Relaxed structures from a DFT study of the aqueous half-reaction [CeF5(H2O)2]⁻ + e⁻ ⇌ [CeF5(H2O)]²⁻ + H2O

They can include metastable forms and fragments. Learned potentials proposed many of the starting structures.

A dissolved species (1 Ce, 5 F, 2 H and 1 O atoms, charge -1, singlet), relaxed in B3LYP-D4 in a continuum of water:
9
pbc="F F F"
Ce 0.528 -0.573 -0.132
F 1.424 -0.507 1.821
F -1.022 -1.849 0.638
F 1.852 -2.125 -0.802
F -0.47 -0.505 -2.034
F 1.766 1.081 -0.729
O -1.055 1.316 0.59
H -1.031 2.105 0.024
H -1.991 1.057 0.625

A dissolved species (1 Ce, 5 F, 4 H and 2 O atoms, charge -1, singlet), relaxed in B3LYP-D4 in a continuum of water:
12
pbc="F F F"
Ce -0.252 0.082 0.439
F -1.327 1.837 1.125
F -0.113 -1.11 -1.378
F -1.959 -1.136 0.929
F 0.388 -0.064 2.505
F 1.447 1.29 -0.094
O -1.422 1.283 -1.569
O 1.527 -1.812 0.713
H -1.028 1.086 -2.434
H -1.473 2.25 -1.516
H 2.214 -1.655 1.38
H 1.999 -2.049 -0.101

A dissolved species (1 Ce, 5 F, 6 H and 3 O atoms, charge -1, singlet), relaxed in B3LYP-D4 in a continuum of water:
15
pbc="F F F"
Ce -0.203 0.394 0.115
F -1.061 0.571 -1.872
F -1.902 -0.497 1.141
F 0.949 1.053 1.834
F -1.308 2.231 0.478
F 1.651 -0.248 -0.813
O 0.69 -1.685 1.633
O 1.146 2.467 -0.869
O -0.71 -2.059 -0.942
H 0.577 3.169 -1.221
H -1.466 -2.411 -0.446
H 1.079 -1.189 2.372
H 1.705 2.193 -1.612
H -0.073 -2.143 2.02
H -1.072 -1.845 -1.817

A dissolved species (1 Ce, 5 F, 2 H and 1 O atoms, charge -1, singlet), relaxed in B3LYP-D4 in a continuum of water:
9
pbc="F F F"
Ce 0.065 -0.483 -0.645
F -2.008 0.06 -0.828
F 0.342 -1.541 -2.493
F 2.048 -0.685 0.164
F -0.497 -2.288 0.376
F 0.638 1.372 -1.563
O -0.243 0.813 1.556
H 0.56 1.23 1.909
H -0.906 1.522 1.524

A dissolved species (1 Ce, 5 F, 4 H and 2 O atoms, charge -1, singlet), relaxed in B3LYP-D4 in a continuum of water:
12
pbc="F F F"
Ce 0.403 -0.195 -0.13
F 1.329 -0.649 -2.038
F 0.305 1.902 -0.602
F 0.417 -2.293 0.351
F 2.454 0.018 0.542
F -1.602 -0.102 0.715
O -1.405 -0.522 -1.986
O 0.494 0.395 2.408
H -1.123 -0.274 -2.88
H -0.289 0.849 2.758
H 1.257 0.922 2.693
H -2.239 -0.052 -1.832

A dissolved species (1 Ce, 5 F, 6 H and 3 O atoms, charge -1, singlet), relaxed in B3LYP-D4 in a continuum of water:
15
pbc="F F F"
Ce 0.631 0.054 0.084
F 1.501 0.032 -1.9
F 0.749 2.127 0.691
F 0.808 -2.084 0.372
F 2.719 0.056 0.701
F -1.356 -0.068 0.953
O -1.123 -1.227 -1.728
O -0.946 1.535 -1.55
O 0.796 -0.158 2.737
H -1.753 -1.801 -1.266
H 0.066 0.296 3.187
H -1.631 2.011 -1.055
H -1.407 0.778 -1.956
H 1.603 0.26 3.077
H -0.657 -1.812 -2.346

A dissolved species with 12 outer waters (1 Ce, 5 F, 26 H and 13 O atoms, charge -1, singlet), relaxed in B3LYP-D4 in a continuum of water:
45
pbc="F F F"
Ce 0.667 -2.777 -1.418
F 2.503 -3.154 -0.322
F -0.363 -4.106 -0.111
F 0.867 -4.343 -2.851
F -1.156 -2.042 -2.46
F 1.854 -1.485 -2.686
O -0.008 -1.055 0.21
H 0.078 -0.14 -0.189
H -0.977 -1.162 0.459
O -2.571 -1.374 0.84
H -2.99 -0.521 0.574
H -2.908 -2.018 0.175
O 0.169 1.334 -0.975
H 0.015 2.088 -0.359
H -0.637 1.225 -1.538
O -3.601 1.008 -0.095
H -4.564 1.103 -0.146
H -3.282 1.756 0.477
O 3.803 -1.545 1.48
H 3.4 -2.12 0.795
H 3.93 -0.668 1.042
O -2.664 3.005 1.481
H -1.686 3.098 1.369
H -2.792 2.794 2.418
O 0.014 3.25 0.977
H 0.731 2.825 1.518
H 0.331 4.141 0.765
O 2.687 1.022 -1.989
H 1.784 1.26 -1.669
H 2.558 0.101 -2.297
O 3.995 1.019 0.446
H 3.345 1.43 1.055
H 3.55 1.017 -0.437
O -2.055 0.591 -2.375
H -2.673 0.687 -1.616
H -1.804 -0.356 -2.394
O 1.415 -0.686 2.595
H 0.847 -0.85 1.809
H 2.29 -1.051 2.316
O -3.363 -3.058 -1.239
H -2.624 -2.728 -1.796
H -4.167 -2.729 -1.667
O 1.997 1.929 2.263
H 2.315 2.299 3.101
H 1.74 0.986 2.464

A dissolved species with 12 outer waters (1 Ce, 5 F, 26 H and 13 O atoms, charge -1, singlet), relaxed in B3LYP-D4 in a continuum of water:
45
pbc="F F F"
Ce -0.342 -2.537 0.27
F 0.973 -2.582 1.984
F -1.764 -3.613 1.423
F 0.5 -4.315 -0.612
F -1.866 -2.31 -1.286
F 1.16 -1.291 -0.746
O -1.337 -0.466 1.188
H -0.941 0.366 0.797
H -2.3 -0.469 0.925
O 3.821 2.49 -0.486
H 3.311 1.851 0.069
H 3.682 3.352 -0.066
O 1.738 -6.659 -1.246
H 1.307 -5.803 -1.038
H 2.357 -6.453 -1.961
O 2.294 0.675 0.864
H 2.204 0.355 1.799
H 2.039 -0.088 0.307
O -0.894 3.223 2.479
H -1.802 3.559 2.442
H -0.726 2.842 1.588
O -3.825 -0.715 0.202
H -3.861 0.085 -0.378
H -3.481 -1.412 -0.386
O 0.429 0.871 -2.3
H 0.79 0.082 -1.847
H 1.213 1.394 -2.601
O -3.655 1.434 -1.515
H -3.088 2.098 -1.094
H -3.048 0.922 -2.111
O -0.156 1.755 0.252
H 0.75 1.498 0.556
H -0.1 1.62 -0.723
O -0.757 0.701 3.716
H -0.806 1.629 3.39
H -1.081 0.182 2.951
O -2.021 -0.149 -3.024
H -1.134 0.261 -2.906
H -1.986 -0.951 -2.462
O 2.644 2.342 -2.962
H 3.081 2.456 -2.08
H 2.408 3.239 -3.244
O 1.797 -0.341 3.346
H 0.931 0.085 3.557
H 1.542 -1.21 2.97

A dissolved species with 12 outer waters (1 Ce, 5 F, 30 H and 15 O atoms, charge -1, singlet), relaxed in B3LYP-D4 in a continuum of water:
51
pbc="F F F"
Ce -0.841 1.403 0.58
F -1.911 1.08 -1.332
F -2.137 0.963 2.275
F 0.533 2.111 2.044
F -1.909 3.254 0.595
F 0.953 0.27 -0.128
O 0.548 -1.551 2.858
O 0.589 2.957 -0.931
O -1.176 -1.116 0.673
H 0.567 2.526 -1.821
H -1.942 -1.586 1.087
H -0.207 -1.416 3.47
H 1.543 2.967 -0.651
H 0.125 -1.41 1.983
H -0.936 -1.636 -0.132
O 4.123 -1.194 -1.75
H 4.375 -2.098 -1.508
H 4.009 -0.724 -0.89
O 0.075 1.521 -3.249
H -0.739 1.294 -2.757
H 0.625 0.713 -3.177
O 3.166 3.027 -0.068
H 3.801 3.29 -0.75
H 3.416 2.103 0.178
O 3.501 0.34 0.503
H 3.506 0.047 1.445
H 2.544 0.289 0.267
O -3.238 -2.506 1.808
H -3.048 -3.453 1.735
H -3.911 -2.317 1.101
O -4.867 -1.809 -0.237
H -5.463 -2.493 -0.579
H -4.223 -1.631 -0.973
O 1.416 -0.88 -2.453
H 1.237 -0.436 -1.591
H 2.375 -1.093 -2.386
O -2.02 -1.087 4.021
H -2.051 -0.259 3.492
H -2.494 -1.713 3.44
O -0.616 -2.521 -1.636
H 0.18 -2.084 -2.03
H -0.398 -3.461 -1.555
O -3.045 -1.233 -2.188
H -2.71 -0.352 -1.914
H -2.258 -1.81 -2.078
O 3.054 -0.459 3.116
H 2.143 -0.843 3.058
H 3.604 -1.175 3.468
O -0.248 5.588 -1.285
H 0.055 4.658 -1.167
H 0.325 5.944 -1.981

A dissolved species with 12 outer waters (1 Ce, 5 F, 30 H and 15 O atoms, charge -1, singlet), relaxed in B3LYP-D4 in a continuum of water:
51
pbc="F F F"
Ce -0.632 1.399 -0.338
F -0.82 1.614 -2.502
F -2.709 0.857 0.058
F 0.067 2.316 1.505
F -1.62 3.363 -0.453
F 1.3 0.379 -0.777
O -0.604 -0.339 1.49
O 1.305 3.112 -1.012
O -1.071 -1.095 -1.398
H 0.959 4.025 -1.154
H -1.969 -1.399 -1.146
H 0.267 -0.526 1.919
H 1.681 2.805 -1.866
H -1.022 -1.221 1.39
H -1.056 -1.04 -2.383
O -0.123 5.458 -1.099
H -0.823 4.799 -0.88
H -0.356 5.794 -1.978
O 2.583 -1.809 0.121
H 2.209 -0.982 -0.256
H 1.891 -2.474 -0.093
O 0.125 -2.845 3.805
H -0.304 -2.475 4.591
H 0.739 -2.141 3.493
O 0.308 -3.297 -0.518
H 0.283 -4.011 -1.173
H -0.148 -2.526 -0.941
O 1.821 -0.984 2.632
H 2.137 -0.049 2.713
H 2.198 -1.327 1.784
O -0.868 -0.516 -4.089
H 0.017 -0.725 -4.426
H -0.784 0.377 -3.685
O 2.397 1.691 2.726
H 2.979 1.979 1.985
H 1.505 1.941 2.398
O -3.447 -1.728 0.006
H -2.877 -2.183 0.663
H -3.309 -0.768 0.169
O 3.664 2.69 0.452
H 4.114 2.017 -0.081
H 2.836 2.886 -0.046
O 2.415 1.476 -2.991
H 2.116 0.901 -2.253
H 3.382 1.47 -2.938
O -6.089 -2.472 0.303
H -5.14 -2.21 0.226
H -6.166 -2.851 1.192
O -1.505 -3.023 1.564
H -1.004 -3.027 2.414
H -0.856 -3.305 0.88

A dissolved species (1 Ce and 5 F atoms, charge -2, doublet), relaxed in B3LYP-D4 in a continuum of water:
6
pbc="F F F"
Ce -0.014 0.011 0.013
F -0.014 0.861 2.136
F 0.437 2.132 -0.782
F -1.776 -0.162 -1.422
F -0.553 -2.047 0.91
F 1.92 -0.795 -0.855

A dissolved species (1 Ce and 5 F atoms, charge -2, doublet), relaxed in B3LYP-D4 in a continuum of water:
6
pbc="F F F"
Ce -0.004 -0.011 0.007
F 2.25 0.397 -0.288
F 0.385 -0.054 2.262
F 0.094 -1.902 -1.246
F -2.25 -0.288 0.461
F -0.475 1.858 -1.196

A dissolved species with 12 outer waters (1 Ce, 5 F, 24 H and 12 O atoms, charge -2, doublet), relaxed in B3LYP-D4 in a continuum of water:
42
pbc="F F F"
Ce 0.37 -0.445 0.465
F 0.418 0.363 2.579
F 1.047 1.603 -0.321
F -1.426 -0.326 -1.033
F -0.404 -2.503 1.298
F 2.305 -1.439 -0.258
O -1.911 3.809 1.682
H -1.559 3.672 0.763
H -2.015 4.769 1.768
O 3.759 -3.402 0.929
H 3.659 -4.116 0.264
H 3.247 -2.657 0.544
O -0.836 3.367 -0.771
H -0.11 2.708 -0.611
H -1.481 2.894 -1.349
O 1.553 -3.344 -2.061
H 1.848 -2.617 -1.468
H 0.678 -3.617 -1.687
O -2.975 -2.418 -1.387
H -2.433 -1.59 -1.337
H -3.564 -2.311 -2.148
O 0.354 2.981 3.06
H -0.479 3.278 2.624
H 0.392 2.007 2.895
O 2.209 4.373 1.642
H 1.563 3.849 2.187
H 2.644 4.967 2.271
O -2.573 1.749 -2.186
H -2.158 0.936 -1.801
H -2.402 1.694 -3.138
O -3.106 -2.538 1.474
H -2.122 -2.527 1.502
H -3.293 -2.529 0.515
O 3.242 -5.284 -1.139
H 3.975 -5.382 -1.766
H 2.633 -4.621 -1.558
O -0.791 -4.091 -0.823
H -1.587 -3.641 -1.18
H -0.613 -3.588 0.007
O 0.652 5.706 -0.278
H 1.219 5.283 0.405
H 0.067 4.976 -0.572

A dissolved species with 12 outer waters (1 Ce, 5 F, 24 H and 12 O atoms, charge -2, doublet), relaxed in B3LYP-D4 in a continuum of water:
42
pbc="F F F"
Ce 0.346 -0.542 -1.246
F 1.092 0.13 0.838
F 0.973 1.55 -2.036
F -1.575 -0.221 -2.535
F -0.982 -2.041 -0.055
F 1.858 -1.834 -2.299
O -0.816 3.26 -1.009
H -0.147 2.696 -1.464
H -1.669 2.799 -1.186
O 0.203 2.578 1.429
H -0.245 2.868 0.593
H 0.549 1.677 1.217
O -1.567 -3.987 -1.83
H -1.878 -3.481 -2.614
H -1.433 -3.296 -1.141
O 2.566 3.953 1.243
H 1.706 3.484 1.388
H 3.129 3.675 1.981
O -2.351 -2.321 -3.938
H -3.312 -2.286 -4.051
H -2.118 -1.491 -3.45
O -1.488 1.768 3.418
H -1.249 2.233 4.233
H -0.913 2.167 2.716
O 0.919 -3.763 0.873
H 0.202 -3.122 0.675
H 1.137 -4.114 -0.017
O -0.136 -0.681 3.099
H -0.658 0.129 3.296
H 0.332 -0.459 2.262
O -3.081 1.735 -1.579
H -2.579 0.985 -1.987
H -3.617 2.102 -2.298
O 1.197 -4.421 -1.909
H 1.504 -3.508 -2.112
H 0.215 -4.354 -1.976
O 1.724 -0.927 5.096
H 1.067 -0.821 4.363
H 2.317 -0.167 5.003
O 3.282 2.669 -1.177
H 2.439 2.262 -1.479
H 3.057 3.116 -0.333

A dissolved species with 12 outer waters (1 Ce, 5 F, 28 H and 14 O atoms, charge -2, doublet), relaxed in B3LYP-D4 in a continuum of water:
48
pbc="F F F"
Ce 0.686 0.697 0.301
F 0.36 -0.861 2.03
F -0.933 2.062 1.309
F 2.318 -0.703 -0.669
F 0.65 2.144 -1.53
F 2.377 1.732 1.4
O -0.883 -0.947 -1.092
O -3.106 1.865 -0.21
H -0.404 -1.813 -1.051
H -1.758 -1.058 -0.645
H -2.755 2.037 -1.119
H -2.316 1.992 0.371
O 0.844 -3.439 1.764
H 0.054 -3.9 2.082
H 0.66 -2.477 1.919
O -2.209 -1.251 2.701
H -1.254 -1.146 2.478
H -2.666 -1.16 1.836
O 6.22 0.002 0.224
H 6.822 0.048 0.982
H 5.538 -0.671 0.48
O -4.805 2.154 2.078
H -4.431 2.148 1.176
H -4.031 1.903 2.634
O 4.189 -1.714 0.857
H 3.468 -1.358 0.274
H 4.326 -2.626 0.56
O -1.389 -0.239 -3.666
H -1.952 -0.879 -4.126
H -1.247 -0.6 -2.754
O -1.823 2.32 -2.602
H -0.917 2.344 -2.213
H -1.831 1.47 -3.091
O -3.294 -0.799 0.164
H -3.335 0.183 0.002
H -4.107 -1.172 -0.208
O 0.924 -2.993 -0.982
H 0.879 -3.285 -0.042
H 1.539 -2.224 -0.95
O -2.455 1.432 3.425
H -2.438 0.455 3.298
H -1.854 1.747 2.71
O 1.233 0.866 -3.854
H 0.38 0.404 -3.973
H 1.101 1.357 -3.012
O 4.625 2.326 0.054
H 5.191 1.526 0.121
H 3.809 2.101 0.558

A dissolved species with 12 outer waters (1 Ce, 5 F, 28 H and 14 O atoms, charge -2, doublet), relaxed in B3LYP-D4 in a continuum of water:
48
pbc="F F F"
Ce 0.417 0.057 1
F -0.313 -1.924 2.042
F -1.642 1.042 1.635
F 2.743 -0.266 0.81
F 0.813 1.954 -0.324
F 1.086 0.961 2.978
O 0.719 -1.708 -1.041
O -1.963 -0.046 -0.715
H 1.547 -2.249 -1.084
H 0.008 -2.366 -0.847
H -1.916 0.499 -1.533
H -2.202 0.551 0.025
O -0.877 3.608 -1.517
H -0.237 3.049 -1.011
H -1.261 2.976 -2.159
O 2.962 -3.295 -1.113
H 2.681 -4.22 -1.173
H 3.258 -3.174 -0.172
O -3.501 -2.278 -0.863
H -3.011 -1.417 -0.868
H -3.696 -2.463 -1.794
O -2.156 3.469 2.503
H -2.009 2.546 2.175
H -2.333 3.993 1.688
O 1.47 -3.657 2.909
H 0.769 -3.027 2.6
H 1.187 -4.525 2.584
O -1.541 1.351 -3.07
H -0.606 1.029 -3.116
H -1.955 1.115 -3.913
O 3.626 -2.673 1.448
H 3.334 -1.743 1.278
H 2.9 -3.061 1.991
O -1.131 -3.478 -0.005
H -0.933 -2.974 0.818
H -2.015 -3.155 -0.295
O 1.038 0.558 -2.623
H 0.858 -0.315 -2.205
H 1.02 1.17 -1.849
O 3.802 0.141 -1.616
H 2.997 0.292 -2.145
H 3.447 -0.012 -0.707
O -2.626 4.862 0.129
H -3.522 4.666 -0.183
H -2.024 4.386 -0.503
O 0.492 3.541 3.436
H -0.435 3.608 3.113
H 0.73 2.597 3.281
